Relaxed surfaces of CoTa2O7 (I-4m2)

Miller indices refer to the conventional cell with roughly a = 3.8 Å, c = 17.3 Å. A slab's termination, or an adsorbate's site, needn't be the most stable one. Unless it was free, the lattice is the bulk crystal's, which may come from another functional.

A (001) slab (4 Co, 28 O and 8 Ta atoms, net moment 8.1 μB), relaxed in r2SCAN with the first 20 atoms held:
40
Lattice="3.807 0 0 0 7.6139 0 0 0 30.7489" pbc="T T F"
O 1.903 0 12.117
O 1.903 3.807 12.117
O 0 0 13.999
Ta 1.903 0 14.031
O 0 3.807 13.999
Ta 1.903 3.807 14.031
O 1.903 1.903 14.586
O 1.903 5.71 14.586
O 1.903 0 16.163
O 1.903 3.807 16.163
Co 1.903 1.903 16.474
Co 1.903 5.71 16.474
O 0 1.903 16.785
O 0 5.71 16.785
O 1.903 1.903 18.362
O 1.903 5.71 18.362
O 0 0 18.949
Ta 0 1.903 18.917
O 0 3.807 18.949
Ta 0 5.71 18.917
O 0.24 1.413 6.929
O 0.236 5.909 6.965
Co 0.242 7.607 7.682
Co 0.237 4.507 7.919
O 2.133 4.187 8.08
O 2.147 7.53 8.099
O 0.25 3.758 9.635
O 0.265 7.578 9.689
O 2.289 1.893 10.231
Ta 2.112 3.758 10.228
Ta 2.13 7.56 10.211
O 2.322 5.68 10.342
O 0.001 1.904 20.863
O 0.001 5.71 20.863
Ta 0.001 1.904 22.719
Ta 0.001 5.711 22.719
O 1.904 1.904 23.11
O 1.904 5.711 23.11
O 0.001 0 23.154
O 0.001 3.807 23.154

A (101) slab (3 Co, 21 O and 6 Ta atoms, net moment 9 μB), relaxed in r2SCAN with the first 10 atoms held:
30
Lattice="3.807 0 0 -1.9035 8.9187 0 0 0 25.4631" pbc="T T F"
O 1.903 1.199 11.169
O 1.903 5.449 12.098
Co 1.903 7.294 12.501
O 0 7.597 12.567
O 0 0.22 12.904
Ta 1.903 0.762 13.022
O 1.903 2.631 13.43
O 0 4.469 13.832
Ta 1.903 4.501 13.839
O 1.903 6.584 14.294
O 1.903 2.332 7.447
O 1.903 6.559 8.409
O 0 8.596 8.71
Co 1.903 8.181 8.945
O 0 1.127 9.191
Ta 1.903 1.67 9.267
O 1.903 3.533 9.714
O 0 5.416 9.931
Ta 1.903 5.438 10.08
O 1.903 7.446 10.723
O 1.903 0.694 15.031
O 1.903 4.042 15.781
Co 1.903 6.773 16.208
O 0 7.131 16.347
Ta 1.903 0.208 16.749
O 1.903 8.668 17.041
Ta 1.903 3.877 17.586
O 1.903 1.832 17.689
O 1.903 5.795 17.722
O 0 3.795 18.103

A (211) slab (7 Co, 49 O and 14 Ta atoms, net moment 17 μB), relaxed in r2SCAN with the first 27 atoms held:
70
Lattice="8.5126 0 0 2.5538 8.7547 0 0 0 26.3382" pbc="T T F"
O 8.513 0.104 11.11
Ta 2.554 6.737 11.317
O 6.81 6.705 11.32
O 2.554 4.833 11.503
O 6.81 2.376 11.743
Ta 2.554 2.928 11.689
Co 6.81 0.497 11.927
O 2.554 0.806 11.897
O 9.364 7.372 12.11
O 9.364 3.043 12.533
O 5.108 0.27 12.804
O 3.405 6.871 13.015
Ta 7.661 6.903 13.012
O 7.661 4.998 13.198
O 3.405 2.542 13.438
Ta 7.661 3.093 13.384
Co 3.405 0.662 13.621
O 7.661 0.972 13.591
O 5.959 7.537 13.805
O 5.959 3.208 14.228
O 1.703 0.436 14.499
O 8.513 7.036 14.709
Ta 4.256 7.068 14.706
O 4.256 5.164 14.892
O 8.513 2.707 15.132
Ta 4.256 3.259 15.078
O 4.256 1.137 15.285
O 8.434 1.741 6.687
O 8.895 7.58 7.337
O 1.24 4.196 7.569
O 5.765 7.312 8.01
Ta 9.124 2.395 8.138
O 5.245 1.879 8.25
Ta 9.272 5.935 8.171
Co 5.603 0.145 8.351
O 1.184 0.521 8.701
O 6.451 8.216 8.93
O 7.744 5.716 9.074
O 7.66 2.887 9.151
O 1.93 6.432 9.47
O 5.472 4.543 9.597
Ta 5.921 6.331 9.707
Ta 5.869 2.605 9.907
O 1.8 2.356 10.017
O 6.095 0.569 10.21
Co 1.668 0.466 10.339
O 4.285 7.191 10.433
O 4.3 2.726 10.909
Co 8.515 0.787 15.232
O 2.602 7.681 15.509
O 2.526 3.455 15.935
O 6.873 0.458 16.327
O 5.332 7.073 16.397
Ta 9.374 7.113 16.402
O 8.951 5.19 16.55
Ta 9.372 3.349 16.797
Co 5.193 0.929 16.868
O 0.74 1.238 16.947
O 5.118 2.982 16.899
O 7.881 7.611 17.549
O 2.173 6.325 17.589
Ta 5.976 7.38 18.045
O 7.837 3.319 18.083
O 3.814 0.662 18.155
Co 2.005 1.105 18.197
O 1.996 2.797 18.386
Ta 6.077 3.755 18.419
O 6.006 5.66 18.821
O 4.4 8.191 18.773
O 5.608 2.835 19.796

A (102) slab (6 Co, 42 O and 12 Ta atoms, net moment 15.4 μB), relaxed in r2SCAN with the first 26 atoms held:
60
Lattice="3.807 0 0 0 19.0172 0 0 0 26.8609" pbc="T T F"
O 0 0.206 11.57
Ta 0 14.492 11.58
O 1.903 14.463 11.567
Ta 1.903 0.714 11.792
O 1.903 5.492 11.802
O 0 10.252 11.805
O 0 16.446 12.434
O 1.903 2.468 12.558
Co 1.903 7.222 12.558
O 0 7.507 12.683
O 0 4.192 13.312
Ta 1.903 4.222 13.325
O 1.903 8.953 13.314
Ta 0 9.461 13.536
O 0 14.238 13.547
O 1.903 18.999 13.549
O 1.903 6.175 14.178
O 0 11.214 14.303
Co 0 15.969 14.303
O 1.903 16.254 14.427
O 1.903 12.939 15.056
Ta 0 12.968 15.069
O 0 17.699 15.059
O 1.903 3.968 15.291
O 0 8.728 15.294
Ta 1.903 18.207 15.281
O 1.903 1.426 6.746
O 0 2.424 8.056
O 1.903 7.225 8.344
Ta 1.903 2.412 8.381
O 1.903 4.289 8.819
O 0 9.37 9.041
Co 1.903 8.734 9.242
O 1.903 10.907 9.665
Ta 1.903 5.894 9.775
O 0 5.989 9.926
O 1.903 1.473 9.983
Ta 0 10.999 10.152
O 0 15.877 10.16
O 0 12.85 10.507
O 1.903 7.868 10.852
O 1.903 17.813 10.869
Co 0 17.405 10.952
O 0 15.007 15.806
Co 1.903 5.832 15.923
O 0 2.291 16.246
O 1.903 0.497 16.529
Ta 1.903 2.521 16.642
O 0 5.684 16.629
O 1.903 7.537 16.852
O 0 12.588 17.029
O 1.903 16.853 17
Ta 0 8.112 17.106
Co 0 16.23 17.212
O 0 6.216 17.935
O 1.903 3.27 18.205
O 0 9.473 18.188
O 0 14.887 18.606
Ta 0 13.11 18.756
O 1.903 12.809 19.282
